Relaxed structures from a DFT study of HBr adsorbed on bare anatase TiO2(101)

They can include metastable forms and reference structures, such as a clean host or a free molecule. Learned potentials proposed many of the starting structures, and made any amorphous part.

A slab (BrHO96Ti48), relaxed in r2SCAN+rVV10 with the first 36 atoms held:
146
Lattice="11.3252 0 0 0 10.2475 0 0 0 30" pbc="T T F"
O 3.773 1.525 5
O 7.548 1.525 5
O 11.323 1.525 5
O 1.885 6.649 5
O 5.661 6.649 5
O 9.436 6.649 5
O 1.886 3.627 5.66
O 5.661 3.627 5.66
O 9.436 3.627 5.66
O 3.773 8.751 5.66
O 7.548 8.751 5.66
O 11.323 8.751 5.66
Ti 3.774 3.12 5.878
Ti 7.549 3.12 5.878
Ti 11.324 3.12 5.878
Ti 1.886 8.243 5.878
Ti 5.661 8.243 5.878
Ti 9.436 8.243 5.878
Ti 3.773 0.345 6.408
Ti 7.548 0.345 6.408
Ti 11.323 0.345 6.408
O 3.773 5.083 6.402
O 7.548 5.083 6.402
O 11.323 5.083 6.402
Ti 1.885 5.469 6.408
Ti 5.66 5.469 6.408
Ti 9.435 5.469 6.408
O 1.886 10.207 6.402
O 5.661 10.207 6.402
O 9.436 10.207 6.402
O 3.773 2.171 7.378
O 7.549 2.171 7.378
O 11.324 2.171 7.378
O 1.886 7.295 7.378
O 5.661 7.295 7.378
O 9.436 7.295 7.378
O 1.887 5.044 8.45
O 5.661 5.042 8.448
O 9.435 5.044 8.45
O 3.773 10.162 8.452
O 7.551 10.162 8.453
O 11.323 10.158 8.467
Ti 11.32 1.639 9.315
Ti 3.776 1.67 9.32
Ti 7.551 1.669 9.321
Ti 1.884 6.804 9.308
Ti 5.662 6.797 9.319
Ti 9.437 6.795 9.32
O 1.884 2.066 9.369
O 5.661 2.068 9.368
O 9.438 2.065 9.372
O 0 7.194 9.377
O 3.772 7.195 9.37
O 7.549 7.196 9.372
O 3.773 3.564 9.937
O 7.55 3.564 9.937
O 11.324 3.566 9.931
O 5.661 8.689 9.95
Ti 1.877 3.935 9.977
Ti 5.663 3.949 9.985
Ti 9.444 3.947 9.988
O 1.886 8.687 9.953
O 9.437 8.687 9.956
Ti 3.774 9.077 9.994
Ti 7.55 9.077 9.998
Ti 11.322 9.061 10.055
O 3.773 0.611 10.844
O 7.546 0.611 10.845
O 1.878 5.739 10.842
O 5.66 5.734 10.839
O 9.444 5.737 10.844
O 0 0.61 10.857
O 1.881 3.535 11.949
O 9.443 3.535 11.95
O 5.663 3.535 11.953
O 0 8.647 12.006
O 3.768 8.657 11.965
O 7.557 8.658 11.968
Ti 11.314 0.143 12.817
Ti 3.783 0.196 12.813
Ti 7.552 0.195 12.817
Ti 5.662 5.324 12.802
Ti 9.436 5.326 12.803
Ti 1.879 5.357 12.753
O 1.883 0.576 12.864
O 5.662 0.577 12.86
O 9.438 0.576 12.86
O 0.001 5.707 12.893
O 3.77 5.714 12.855
O 7.549 5.712 12.857
O 0.001 2.076 13.439
O 3.775 2.074 13.422
O 7.548 2.075 13.426
Ti 1.874 2.445 13.447
O 5.662 7.204 13.419
Ti 5.664 2.48 13.478
Ti 9.446 2.472 13.472
O 1.887 7.193 13.473
O 9.435 7.193 13.47
Ti 3.777 7.603 13.492
Ti 7.549 7.602 13.497
Ti 11.318 7.563 13.658
O 1.896 4.236 14.326
O 5.655 4.235 14.339
O 9.423 4.23 14.332
O 3.771 9.366 14.355
O 7.547 9.364 14.359
O 11.314 9.374 14.387
O 1.913 2.007 15.436
O 5.656 1.989 15.431
O 9.432 1.992 15.416
O 3.835 7.134 15.435
O 7.514 7.126 15.44
O 11.313 7.138 15.537
Ti 1.849 3.962 16.213
O 11.32 4.25 16.334
Ti 5.652 3.821 16.385
Ti 9.425 3.848 16.356
O 3.773 4.213 16.372
O 7.538 4.221 16.361
Ti 11.292 8.898 16.407
Ti 3.787 8.954 16.398
Ti 7.549 8.954 16.404
O 5.65 9.347 16.409
O 9.43 9.339 16.416
O 1.877 9.378 16.381
Ti 1.866 0.997 16.88
Ti 5.661 1.057 16.939
Ti 9.441 1.069 16.928
Ti 3.799 6.178 16.932
Ti 7.536 6.176 16.942
O 1.913 5.701 17.029
O 7.544 0.556 17.146
O 9.403 5.684 17.127
O -0.001 0.574 17.152
O 3.753 0.563 17.162
O 5.659 5.654 17.181
Ti 11.297 6.13 17.291
O 1.806 2.71 17.836
O 5.655 2.656 17.804
O 9.441 2.676 17.776
O 3.751 7.783 17.803
O 7.538 7.783 17.809
O 11.314 7.841 17.89
H 1.263 3.079 18.56
Br 0.144 5.057 19.526

A slab (BrHO96Ti48), relaxed in r2SCAN+rVV10 with the first 36 atoms held:
146
Lattice="11.3252 0 0 0 10.2475 0 0 0 30" pbc="T T F"
O 3.773 1.525 5
O 7.548 1.525 5
O 11.323 1.525 5
O 1.885 6.649 5
O 5.661 6.649 5
O 9.436 6.649 5
O 1.886 3.627 5.66
O 5.661 3.627 5.66
O 9.436 3.627 5.66
O 3.773 8.751 5.66
O 7.548 8.751 5.66
O 11.323 8.751 5.66
Ti 3.774 3.12 5.878
Ti 7.549 3.12 5.878
Ti 11.324 3.12 5.878
Ti 1.886 8.243 5.878
Ti 5.661 8.243 5.878
Ti 9.436 8.243 5.878
Ti 3.773 0.345 6.408
Ti 7.548 0.345 6.408
Ti 11.323 0.345 6.408
O 3.773 5.083 6.402
O 7.548 5.083 6.402
O 11.323 5.083 6.402
Ti 1.885 5.469 6.408
Ti 5.66 5.469 6.408
Ti 9.435 5.469 6.408
O 1.886 10.207 6.402
O 5.661 10.207 6.402
O 9.436 10.207 6.402
O 3.773 2.171 7.378
O 7.549 2.171 7.378
O 11.324 2.171 7.378
O 1.886 7.295 7.378
O 5.661 7.295 7.378
O 9.436 7.295 7.378
O 7.549 10.166 8.448
O 1.886 5.034 8.465
O 5.659 5.04 8.451
O 9.438 5.04 8.452
O 3.774 10.168 8.453
O 11.323 10.168 8.452
Ti 3.775 1.671 9.32
Ti 7.549 1.673 9.319
Ti 11.323 1.671 9.32
Ti 1.886 6.779 9.308
Ti 5.661 6.795 9.32
Ti 9.437 6.795 9.32
O 1.886 2.073 9.372
O 5.66 2.073 9.37
O 9.437 2.073 9.371
O 0.002 7.191 9.373
O 3.77 7.191 9.373
O 7.549 7.194 9.368
O 1.886 8.689 9.935
O 5.659 8.69 9.937
O 9.438 8.69 9.936
O 0 3.564 9.955
O 3.772 3.564 9.955
O 7.549 3.566 9.95
Ti 1.886 3.933 10.031
Ti 5.661 3.953 9.995
Ti 9.437 3.954 9.995
Ti 0.004 9.073 9.992
Ti 3.768 9.073 9.992
Ti 7.549 9.074 9.986
O 0.011 0.618 10.847
O 3.762 0.618 10.847
O 7.549 0.612 10.838
O 5.662 5.738 10.842
O 9.435 5.738 10.842
O 1.886 5.729 10.851
O 1.886 3.52 12.016
O 5.649 3.537 11.963
O 9.449 3.537 11.963
O 0 8.665 11.952
O 3.772 8.665 11.952
O 7.549 8.66 11.951
Ti 3.778 0.206 12.807
Ti 7.549 0.201 12.803
Ti 11.319 0.206 12.807
Ti 1.886 5.302 12.772
Ti 5.662 5.325 12.812
Ti 9.436 5.325 12.812
O 1.886 0.597 12.901
O 5.659 0.592 12.855
O 9.439 0.592 12.855
O 0.003 5.703 12.857
O 3.77 5.703 12.857
O 7.549 5.708 12.856
O 7.549 2.085 13.41
O 1.886 7.206 13.416
O 5.661 7.203 13.425
O 9.438 7.203 13.426
O 3.774 2.071 13.491
O 11.323 2.071 13.491
Ti 5.665 2.484 13.492
Ti 9.433 2.484 13.493
Ti 0.008 7.596 13.473
Ti 3.765 7.596 13.473
Ti 7.549 7.605 13.479
Ti 1.886 2.433 13.626
O 3.776 9.355 14.335
O 7.549 9.362 14.335
O 11.322 9.355 14.335
O 5.663 4.246 14.35
O 9.436 4.246 14.351
O 1.886 4.274 14.383
O 5.722 2.01 15.431
O 9.377 2.01 15.431
O 0.004 7.119 15.418
O 3.769 7.119 15.418
O 7.549 7.115 15.429
O 1.886 2.066 15.582
Ti 1.888 3.886 16.273
O 5.677 9.338 16.35
O 9.422 9.337 16.35
Ti 5.659 3.839 16.393
Ti 9.44 3.839 16.393
O 3.776 4.245 16.378
O 7.549 4.227 16.399
O 11.323 4.245 16.38
Ti 7.549 8.941 16.389
Ti 3.807 8.971 16.353
Ti 11.292 8.971 16.353
O 1.887 9.391 16.38
Ti 5.682 1.061 16.93
Ti 9.417 1.061 16.93
Ti 3.776 6.201 16.937
Ti 7.55 6.175 16.936
Ti 11.324 6.201 16.937
O 3.817 0.564 17.069
O 11.281 0.564 17.068
O 7.549 0.528 17.184
Ti 1.887 0.894 17.19
O 1.887 5.693 17.164
O 5.661 5.68 17.162
O 9.437 5.68 17.161
O 5.643 2.663 17.801
O 9.456 2.663 17.801
O 3.793 7.812 17.778
O 7.549 7.78 17.803
O 11.306 7.812 17.778
O 1.891 2.778 17.898
H 1.894 2.965 18.841
Br 1.885 0.256 19.549

A slab (BrHO96Ti48), relaxed in r2SCAN+rVV10 with the first 36 atoms held:
146
Lattice="11.3252 0 0 0 10.2475 0 0 0 30" pbc="T T F"
O 3.773 1.525 5
O 7.548 1.525 5
O 11.323 1.525 5
O 1.885 6.649 5
O 5.661 6.649 5
O 9.436 6.649 5
O 1.886 3.627 5.66
O 5.661 3.627 5.66
O 9.436 3.627 5.66
O 3.773 8.751 5.66
O 7.548 8.751 5.66
O 11.323 8.751 5.66
Ti 3.774 3.12 5.878
Ti 7.549 3.12 5.878
Ti 11.324 3.12 5.878
Ti 1.886 8.243 5.878
Ti 5.661 8.243 5.878
Ti 9.436 8.243 5.878
Ti 3.773 0.345 6.408
Ti 7.548 0.345 6.408
Ti 11.323 0.345 6.408
O 3.773 5.083 6.402
O 7.548 5.083 6.402
O 11.323 5.083 6.402
Ti 1.885 5.469 6.408
Ti 5.66 5.469 6.408
Ti 9.435 5.469 6.408
O 1.886 10.207 6.402
O 5.661 10.207 6.402
O 9.436 10.207 6.402
O 3.773 2.171 7.378
O 7.549 2.171 7.378
O 11.324 2.171 7.378
O 1.886 7.295 7.378
O 5.661 7.295 7.378
O 9.436 7.295 7.378
O 7.548 10.166 8.449
O 1.887 5.035 8.467
O 5.659 5.039 8.453
O 9.437 5.039 8.452
O 3.774 10.168 8.451
O 11.323 10.168 8.45
Ti 0.001 1.682 9.308
Ti 3.773 1.672 9.32
Ti 7.548 1.674 9.319
Ti 1.89 6.764 9.316
Ti 5.659 6.793 9.322
Ti 9.434 6.795 9.32
O 1.885 2.072 9.377
O 5.661 2.073 9.372
O 9.438 2.072 9.371
O 0 7.191 9.369
O 3.772 7.189 9.372
O 7.548 7.193 9.368
O 7.549 3.566 9.95
O 1.886 8.691 9.931
O 5.66 8.689 9.938
O 9.437 8.688 9.938
O 3.773 3.565 9.956
O 11.324 3.564 9.953
Ti 5.66 3.954 9.998
Ti 9.436 3.954 9.995
Ti 0.008 9.06 9.978
Ti 3.766 9.072 9.988
Ti 7.547 9.074 9.986
Ti 1.888 3.939 10.054
O 0.007 0.616 10.843
O 3.767 0.614 10.845
O 7.551 0.612 10.839
O 5.664 5.736 10.845
O 9.437 5.736 10.844
O 1.885 5.735 10.857
O 0.004 8.66 11.95
O 1.885 3.524 12.006
O 5.653 3.536 11.969
O 9.443 3.535 11.966
O 3.768 8.66 11.95
O 7.548 8.66 11.954
Ti 0.006 0.235 12.754
Ti 3.775 0.204 12.803
Ti 7.548 0.202 12.802
Ti 1.897 5.268 12.818
Ti 5.659 5.321 12.817
Ti 9.428 5.321 12.814
O 1.885 0.584 12.894
O 5.662 0.59 12.858
O 9.441 0.592 12.855
O 0.002 5.702 12.864
O 3.773 5.701 12.86
O 7.549 5.703 12.861
O 7.549 2.082 13.42
O 1.885 7.201 13.44
O 5.662 7.2 13.427
O 9.436 7.199 13.423
Ti 0.011 7.571 13.448
O 3.776 2.07 13.471
O 11.323 2.071 13.474
Ti 5.662 2.48 13.497
Ti 9.433 2.481 13.492
Ti 3.764 7.597 13.473
Ti 7.547 7.606 13.479
Ti 1.893 2.441 13.658
O 3.789 9.355 14.333
O 7.556 9.361 14.34
O 11.315 9.361 14.327
O 5.664 4.242 14.359
O 9.44 4.244 14.356
O 1.897 4.252 14.387
O 5.697 2.004 15.441
O 9.377 2.012 15.436
O 3.779 7.117 15.416
O 7.555 7.115 15.432
O 11.297 7.132 15.438
O 1.898 2.016 15.538
Ti 0.038 9.087 16.213
O 1.891 9.376 16.334
Ti 1.92 3.775 16.409
Ti 5.662 3.832 16.405
Ti 9.425 3.832 16.398
O 3.782 4.217 16.417
O 7.562 4.226 16.41
O 0.009 4.257 16.381
Ti 7.56 8.947 16.386
Ti 3.787 8.973 16.357
O 5.673 9.346 16.363
O 9.439 9.339 16.372
Ti 5.676 1.054 16.942
Ti 9.413 1.056 16.932
Ti 0.02 6.123 16.882
Ti 3.771 6.195 16.929
Ti 7.551 6.182 16.94
O 11.298 0.579 17.03
O 3.809 0.562 17.127
O 5.667 5.682 17.147
O 7.552 0.532 17.181
O 1.887 5.7 17.154
O 9.459 5.688 17.163
Ti 1.914 1.008 17.291
O 5.673 2.661 17.81
O 9.46 2.661 17.803
O 0.083 7.836 17.836
O 3.771 7.803 17.777
O 7.556 7.782 17.805
O 1.897 2.719 17.892
H 0.626 8.208 18.56
Br 1.745 10.18 19.524

A slab (BrHO96Ti48), relaxed in r2SCAN+rVV10 with the first 36 atoms held:
146
Lattice="11.3252 0 0 0 10.2475 0 0 0 30" pbc="T T F"
O 3.773 1.525 5
O 7.548 1.525 5
O 11.323 1.525 5
O 1.885 6.649 5
O 5.661 6.649 5
O 9.436 6.649 5
O 1.886 3.627 5.66
O 5.661 3.627 5.66
O 9.436 3.627 5.66
O 3.773 8.751 5.66
O 7.548 8.751 5.66
O 11.323 8.751 5.66
Ti 3.774 3.12 5.878
Ti 7.549 3.12 5.878
Ti 11.324 3.12 5.878
Ti 1.886 8.243 5.878
Ti 5.661 8.243 5.878
Ti 9.436 8.243 5.878
Ti 3.773 0.345 6.408
Ti 7.548 0.345 6.408
Ti 11.323 0.345 6.408
O 3.773 5.083 6.402
O 7.548 5.083 6.402
O 11.323 5.083 6.402
Ti 1.885 5.469 6.408
Ti 5.66 5.469 6.408
Ti 9.435 5.469 6.408
O 1.886 10.207 6.402
O 5.661 10.207 6.402
O 9.436 10.207 6.402
O 3.773 2.171 7.378
O 7.549 2.171 7.378
O 11.324 2.171 7.378
O 1.886 7.295 7.378
O 5.661 7.295 7.378
O 9.436 7.295 7.378
O 7.548 10.164 8.45
O 1.886 5.038 8.454
O 5.66 5.039 8.451
O 9.436 5.039 8.451
O 3.773 10.165 8.451
O 11.323 10.165 8.451
Ti -0.001 1.67 9.321
Ti 3.773 1.67 9.321
Ti 7.548 1.67 9.321
Ti 1.886 6.788 9.322
Ti 5.661 6.793 9.322
Ti 9.436 6.793 9.322
O 1.886 2.069 9.372
O 5.661 2.07 9.37
O 9.436 2.07 9.371
O -0.001 7.191 9.371
O 3.773 7.191 9.371
O 7.548 7.192 9.37
O 3.773 3.564 9.946
O 7.548 3.564 9.945
O 11.324 3.564 9.946
O 1.886 8.688 9.94
O 5.661 8.688 9.941
O 9.436 8.688 9.941
Ti 1.886 3.949 9.999
Ti 5.661 3.951 9.991
Ti 9.436 3.951 9.991
Ti 0 9.073 9.989
Ti 3.772 9.073 9.989
Ti 7.548 9.074 9.988
O 0 0.609 10.845
O 3.772 0.609 10.845
O 7.548 0.607 10.842
O 1.886 5.729 10.847
O 5.662 5.732 10.844
O 9.435 5.732 10.844
O 1.886 3.52 11.973
O 5.657 3.527 11.96
O 9.44 3.527 11.96
O 0 8.65 11.956
O 7.548 8.65 11.957
O 3.772 8.65 11.956
Ti 0 0.188 12.81
Ti 3.772 0.188 12.81
Ti 7.548 0.186 12.81
Ti 1.886 5.299 12.817
Ti 5.661 5.309 12.814
Ti 9.436 5.309 12.814
O 1.886 0.573 12.867
O 5.66 0.573 12.86
O 9.437 0.573 12.859
O -0.001 5.692 12.86
O 3.773 5.692 12.86
O 7.548 5.694 12.86
O 7.548 2.068 13.424
O 11.323 2.062 13.45
O 1.886 7.188 13.433
O 5.661 7.189 13.432
O 9.436 7.189 13.432
O 3.773 2.062 13.45
Ti 1.886 2.463 13.512
Ti 5.662 2.467 13.483
Ti 9.435 2.467 13.483
Ti 0 7.587 13.477
Ti 3.772 7.587 13.477
Ti 7.548 7.591 13.481
O 3.774 9.34 14.346
O 7.548 9.343 14.347
O 11.323 9.34 14.346
O 1.886 4.221 14.362
O 5.66 4.223 14.353
O 9.437 4.223 14.353
O 5.684 1.975 15.427
O 9.413 1.975 15.427
O 3.774 7.091 15.425
O 7.548 7.09 15.43
O 11.323 7.091 15.425
O 1.886 1.97 15.463
Ti 1.886 3.792 16.407
Ti 5.659 3.8 16.396
Ti 9.438 3.8 16.396
O -0.001 4.19 16.396
O 3.773 4.19 16.396
O 7.548 4.189 16.397
Ti 3.775 8.93 16.376
Ti 7.548 8.915 16.393
Ti 11.322 8.93 16.376
O 1.886 9.322 16.383
O 5.665 9.307 16.381
O 9.432 9.307 16.381
Ti 5.669 1.021 16.922
Ti 9.428 1.021 16.922
Ti 7.548 6.143 16.93
Ti 0.001 6.152 16.929
Ti 3.771 6.152 16.928
Ti 1.886 1.011 16.981
O 3.789 0.527 17.112
O 11.307 0.527 17.113
O 7.548 0.508 17.163
O 1.886 5.645 17.16
O 5.659 5.643 17.156
O 9.438 5.643 17.156
O 1.886 2.638 17.831
O 5.655 2.619 17.803
O 9.442 2.619 17.803
O 7.548 7.743 17.805
O 0.009 7.757 17.797
O 3.763 7.757 17.797
Br 1.886 10.176 19.799
H 1.889 1.302 20.178

A slab (BrHO96Ti48), relaxed in r2SCAN+rVV10 with the first 36 atoms held:
146
Lattice="11.3252 0 0 0 10.2475 0 0 0 30" pbc="T T F"
O 3.773 1.525 5
O 7.548 1.525 5
O 11.323 1.525 5
O 1.885 6.649 5
O 5.661 6.649 5
O 9.436 6.649 5
O 1.886 3.627 5.66
O 5.661 3.627 5.66
O 9.436 3.627 5.66
O 3.773 8.751 5.66
O 7.548 8.751 5.66
O 11.323 8.751 5.66
Ti 3.774 3.12 5.878
Ti 7.549 3.12 5.878
Ti 11.324 3.12 5.878
Ti 1.886 8.243 5.878
Ti 5.661 8.243 5.878
Ti 9.436 8.243 5.878
Ti 3.773 0.345 6.408
Ti 7.548 0.345 6.408
Ti 11.323 0.345 6.408
O 3.773 5.083 6.402
O 7.548 5.083 6.402
O 11.323 5.083 6.402
Ti 1.885 5.469 6.408
Ti 5.66 5.469 6.408
Ti 9.435 5.469 6.408
O 1.886 10.207 6.402
O 5.661 10.207 6.402
O 9.436 10.207 6.402
O 3.773 2.171 7.378
O 7.549 2.171 7.378
O 11.324 2.171 7.378
O 1.886 7.295 7.378
O 5.661 7.295 7.378
O 9.436 7.295 7.378
O 1.885 5.044 8.45
O 9.435 5.043 8.448
O 5.661 5.044 8.45
O -0.001 10.162 8.452
O 3.774 10.158 8.467
O 7.546 10.162 8.453
Ti 3.777 1.639 9.315
Ti 7.546 1.669 9.321
Ti 11.321 1.67 9.32
Ti 1.888 6.805 9.308
Ti 5.66 6.796 9.32
Ti 9.434 6.797 9.319
O 1.887 2.067 9.369
O 5.659 2.065 9.372
O 9.436 2.069 9.368
O 0 7.196 9.37
O 3.772 7.195 9.377
O 7.548 7.196 9.372
O -0.001 3.564 9.937
O 3.773 3.567 9.931
O 7.547 3.565 9.937
O 9.436 8.689 9.95
Ti 1.895 3.936 9.977
Ti 5.653 3.947 9.988
Ti 9.434 3.95 9.985
O 1.886 8.687 9.953
O 5.66 8.688 9.956
Ti 7.546 9.077 9.998
Ti 11.323 9.077 9.995
Ti 3.775 9.062 10.054
O 7.55 0.612 10.845
O 11.323 0.612 10.843
O 1.894 5.739 10.843
O 5.653 5.738 10.844
O 9.438 5.735 10.839
O 3.772 0.611 10.857
O 1.891 3.536 11.949
O 5.654 3.536 11.95
O 9.434 3.536 11.953
O 3.772 8.648 12.006
O 0.004 8.658 11.965
O 7.54 8.659 11.968
Ti 3.783 0.144 12.817
Ti 7.546 0.196 12.817
Ti 11.314 0.197 12.813
Ti 5.661 5.327 12.803
Ti 9.435 5.325 12.802
Ti 1.893 5.358 12.753
O 1.888 0.577 12.863
O 5.659 0.577 12.86
O 9.435 0.578 12.861
O 0.002 5.715 12.855
O 3.771 5.707 12.894
O 7.548 5.713 12.857
O 3.771 2.077 13.44
O 7.549 2.076 13.427
O 11.322 2.075 13.421
Ti 1.898 2.446 13.447
O 9.435 7.205 13.419
Ti 5.65 2.473 13.472
Ti 9.433 2.481 13.479
O 1.885 7.194 13.474
O 5.663 7.193 13.47
Ti 7.548 7.603 13.497
Ti 11.319 7.604 13.492
Ti 3.779 7.564 13.659
O 1.875 4.236 14.326
O 5.675 4.231 14.332
O 9.442 4.236 14.339
O 0.002 9.367 14.355
O 3.783 9.375 14.387
O 7.549 9.365 14.359
O 1.857 2.008 15.437
O 5.665 1.993 15.416
O 9.442 1.991 15.431
O 7.582 7.127 15.44
O 11.261 7.135 15.435
O 3.786 7.139 15.537
Ti 1.923 3.963 16.212
O 3.777 4.252 16.333
Ti 5.673 3.849 16.356
Ti 9.446 3.822 16.385
O -0.001 4.215 16.373
O 7.559 4.222 16.361
Ti 3.806 8.899 16.408
Ti 7.548 8.955 16.404
Ti 11.311 8.955 16.398
O 5.668 9.34 16.416
O 9.447 9.349 16.409
O 1.895 9.38 16.381
Ti 1.906 0.998 16.881
Ti 5.657 1.071 16.928
Ti 9.437 1.058 16.94
Ti 7.561 6.177 16.942
Ti 11.298 6.179 16.932
O 1.859 5.703 17.029
O 7.553 0.558 17.147
O 5.694 5.685 17.128
O 0.019 0.564 17.163
O 3.773 0.576 17.152
O 9.438 5.655 17.181
Ti 3.8 6.132 17.292
O 1.968 2.711 17.836
O 5.657 2.678 17.776
O 9.441 2.658 17.804
O 0.021 7.784 17.803
O 7.559 7.784 17.809
O 3.783 7.843 17.891
H 2.511 3.083 18.56
Br 3.627 5.06 19.526
